Relaxed surfaces of SnSiHg2P4 (I-42m)

Miller indices refer to the conventional cell with roughly a = 5.7 Å, c = 11.4 Å. A slab's termination, or an adsorbate's site, needn't be the most stable one. Unless it was free, the lattice is the bulk crystal's, which may come from another functional.

A (102) slab (8 Hg, 16 P, 4 Si and 4 Sn atoms), relaxed in r2SCAN with the first 16 atoms held:
32
Lattice="5.6113 0 0 0 16.2812 0 0 0 20.6906" pbc="T T F"
P 1.28 8.256 9.173
Hg 2.806 2.136 9.329
Sn 2.806 6.207 9.329
Hg 2.806 10.277 9.329
P 1.526 12.468 9.307
Si 2.806 14.347 9.329
P 1.526 16.227 9.351
P 1.28 4.157 9.485
P 4.085 14.463 11.205
P 4.332 2.393 11.339
Hg 0 0.202 11.362
Si 0 4.273 11.362
P 4.332 6.152 11.384
Hg 0 8.343 11.362
Sn 0 12.413 11.362
P 4.085 10.364 11.518
P 4.058 2.063 6.961
P 4.059 6.424 7.128
P 4.205 10 7.069
P 3.803 14.324 7.309
Hg 5.152 4.172 7.626
Hg 5.173 12.202 7.683
Sn 5.214 0.07 7.754
Si 5.184 8.224 7.788
Sn 2.408 2.269 12.936
Si 2.379 10.396 12.903
Hg 2.368 6.418 13.008
Hg 2.346 14.448 13.065
P 0.997 4.296 13.381
P 1.399 8.62 13.621
P 1.254 12.196 13.563
P 1.252 0.275 13.73

A (102) slab with CO added as an adsorbate (1 C, 8 Hg, 1 O, 16 P, 4 Si and 4 Sn atoms), relaxed in r2SCAN with the first 16 atoms held:
34
Lattice="5.6113 0 0 0 16.2812 0 0 0 20.6906" pbc="T T F"
P 4.058 2.063 5.711
P 4.205 10 5.819
P 4.059 6.424 5.878
P 3.803 14.324 6.059
Hg 5.152 4.172 6.376
Hg 5.173 12.202 6.433
Sn 5.214 0.07 6.504
Si 5.184 8.224 6.538
P 1.28 8.256 7.923
Hg 2.806 2.136 8.079
Sn 2.806 6.207 8.079
Hg 2.806 10.277 8.079
P 1.526 12.468 8.057
Si 2.806 14.347 8.079
P 1.526 16.227 8.101
P 1.28 4.157 8.235
P 4.198 14.576 9.905
Sn 5.542 12.406 10.06
Hg 0.212 0.593 10.211
P 4.239 2.48 10.191
Si 0.038 4.25 10.164
P 4.314 6.128 10.163
Hg 0.092 8.234 10.339
P 4.107 10.297 10.263
Si 2.383 10.308 11.641
Hg 2.611 13.84 11.594
Hg 2.384 6.336 11.833
P 1.942 0.243 12.183
P 0.982 4.281 12.175
P 1.146 12.059 12.328
P 1.498 8.562 12.507
Sn 3.123 2.82 12.591
C 0.775 0.218 13.371
O 5.589 0.171 14.209

A (102) slab with CO added as an adsorbate (1 C, 8 Hg, 1 O, 16 P, 4 Si and 4 Sn atoms), relaxed in r2SCAN with the first 16 atoms held:
34
Lattice="5.6113 0 0 0 16.2812 0 0 0 20.6906" pbc="T T F"
P 4.058 2.063 5.711
P 4.205 10 5.819
P 4.059 6.424 5.878
P 3.803 14.324 6.059
Hg 5.152 4.172 6.376
Hg 5.173 12.202 6.433
Sn 5.214 0.07 6.504
Si 5.184 8.224 6.538
P 1.28 8.256 7.923
Hg 2.806 2.136 8.079
Sn 2.806 6.207 8.079
Hg 2.806 10.277 8.079
P 1.526 12.468 8.057
Si 2.806 14.347 8.079
P 1.526 16.227 8.101
P 1.28 4.157 8.235
P 4.114 14.463 9.984
P 4.404 2.358 10.087
Si 0.001 4.287 10.13
P 4.339 6.16 10.145
Sn 0.001 12.406 10.11
P 4.171 10.307 10.203
Hg 0.147 0.167 10.363
Hg 0.175 8.273 10.354
Sn 2.48 2.282 11.683
Hg 2.439 6.363 11.822
Si 2.584 10.442 11.774
Hg 2.418 14.443 11.862
P 1.012 4.276 12.142
P 1.271 12.212 12.3
P 1.55 8.603 12.48
P 1.408 0.285 12.633
C 3.692 10.458 13.358
O 4.264 10.298 14.32

A (102) slab with CO added as an adsorbate (1 C, 8 Hg, 1 O, 16 P, 4 Si and 4 Sn atoms), relaxed in r2SCAN with the first 16 atoms held:
34
Lattice="5.6113 0 0 0 16.2812 0 0 0 20.6906" pbc="T T F"
P 4.058 2.063 5.711
P 4.205 10 5.819
P 4.059 6.424 5.878
P 3.803 14.324 6.059
Hg 5.152 4.172 6.376
Hg 5.173 12.202 6.433
Sn 5.214 0.07 6.504
Si 5.184 8.224 6.538
P 1.28 8.256 7.923
Hg 2.806 2.136 8.079
Sn 2.806 6.207 8.079
Hg 2.806 10.277 8.079
P 1.526 12.468 8.057
Si 2.806 14.347 8.079
P 1.526 16.227 8.101
P 1.28 4.157 8.235
P 4.427 2.353 10.049
P 4.099 14.486 9.98
Si 0.019 4.272 10.136
Sn 5.591 12.439 10.104
P 4.338 6.141 10.158
P 4.16 10.322 10.235
Hg 0.117 8.281 10.349
Hg 0.178 0.166 10.387
Si 2.455 10.4 11.625
Sn 2.578 2.304 11.738
Hg 2.434 6.425 11.823
Hg 2.405 14.404 11.868
P 1.046 4.282 12.138
P 1.273 12.168 12.286
P 1.538 8.635 12.499
P 1.434 0.286 12.63
C 4.08 2.809 13.774
O 4.413 2.768 14.849

A (102) slab (8 Hg, 16 P, 4 Si and 4 Sn atoms), relaxed in r2SCAN with the first 16 atoms held:
32
Lattice="5.6113 0 0 0 16.2812 0 0 0 20.6906" pbc="T T F"
P 4.058 2.063 5.711
P 4.205 10 5.819
P 4.059 6.424 5.878
P 3.803 14.324 6.059
Hg 5.152 4.172 6.376
Hg 5.173 12.202 6.433
Sn 5.214 0.07 6.504
Si 5.184 8.224 6.538
P 1.28 8.256 7.923
Hg 2.806 2.136 8.079
Sn 2.806 6.207 8.079
Hg 2.806 10.277 8.079
P 1.526 12.468 8.057
Si 2.806 14.347 8.079
P 1.526 16.227 8.101
P 1.28 4.157 8.235
P 4.098 14.474 9.986
P 4.409 2.353 10.08
Si 0.009 4.279 10.134
Sn 5.594 12.427 10.106
P 4.334 6.144 10.158
P 4.168 10.31 10.227
Hg 0.155 0.165 10.37
Hg 0.127 8.272 10.359
Si 2.461 10.37 11.617
Sn 2.486 2.251 11.682
Hg 2.417 6.358 11.83
Hg 2.397 14.377 11.871
P 1.022 4.25 12.144
P 1.276 12.137 12.285
P 1.562 8.6 12.492
P 1.414 0.249 12.63

A (102) slab (8 Hg, 16 P, 4 Si and 4 Sn atoms), relaxed in HSE06+D4 with the first 16 atoms held:
32
Lattice="5.6113 0 0 0 16.2812 0 0 0 20.6906" pbc="T T F"
P 4.058 2.063 5.711
P 4.205 10 5.819
P 4.059 6.424 5.878
P 3.803 14.324 6.059
Hg 5.152 4.172 6.376
Hg 5.173 12.202 6.433
Sn 5.214 0.07 6.504
Si 5.184 8.224 6.538
P 1.28 8.256 7.923
Hg 2.806 2.136 8.079
Sn 2.806 6.207 8.079
Hg 2.806 10.277 8.079
P 1.526 12.468 8.057
Si 2.806 14.347 8.079
P 1.526 16.227 8.101
P 1.28 4.157 8.235
P 4.416 2.363 10.049
P 4.113 14.477 9.953
Si 0 4.289 10.103
P 4.321 6.143 10.126
Sn 5.594 12.441 10.071
P 4.181 10.338 10.196
Hg 0.131 0.174 10.314
Hg 0.07 8.274 10.265
Sn 2.463 2.27 11.578
Si 2.466 10.399 11.564
Hg 2.405 6.383 11.763
Hg 2.406 14.393 11.801
P 1.032 4.268 12.091
P 1.281 12.166 12.23
P 1.53 8.625 12.38
P 1.421 0.269 12.536

A (102) slab with CO added as an adsorbate (1 C, 8 Hg, 1 O, 16 P, 4 Si and 4 Sn atoms), relaxed in HSE06+D4 with the first 16 atoms held:
34
Lattice="5.6113 0 0 0 16.2812 0 0 0 20.6906" pbc="T T F"
P 4.058 2.063 5.711
P 4.205 10 5.819
P 4.059 6.424 5.878
P 3.803 14.324 6.059
Hg 5.152 4.172 6.376
Hg 5.173 12.202 6.433
Sn 5.214 0.07 6.504
Si 5.184 8.224 6.538
P 1.28 8.256 7.923
Hg 2.806 2.136 8.079
Sn 2.806 6.207 8.079
Hg 2.806 10.277 8.079
P 1.526 12.468 8.057
Si 2.806 14.347 8.079
P 1.526 16.227 8.101
P 1.28 4.157 8.235
P 4.203 14.567 9.886
Sn 5.551 12.419 10.032
P 4.238 2.479 10.149
Si 0.025 4.247 10.127
P 4.294 6.112 10.136
Hg 0.159 0.562 10.16
Hg 0.024 8.221 10.235
P 4.136 10.322 10.226
Si 2.406 10.325 11.583
Hg 2.585 13.916 11.581
Hg 2.348 6.345 11.77
P 1.927 0.259 12.081
P 0.969 4.279 12.127
P 1.167 12.078 12.27
P 1.472 8.584 12.385
Sn 3.114 2.837 12.52
C 0.753 0.202 13.266
O 5.567 0.147 14.092
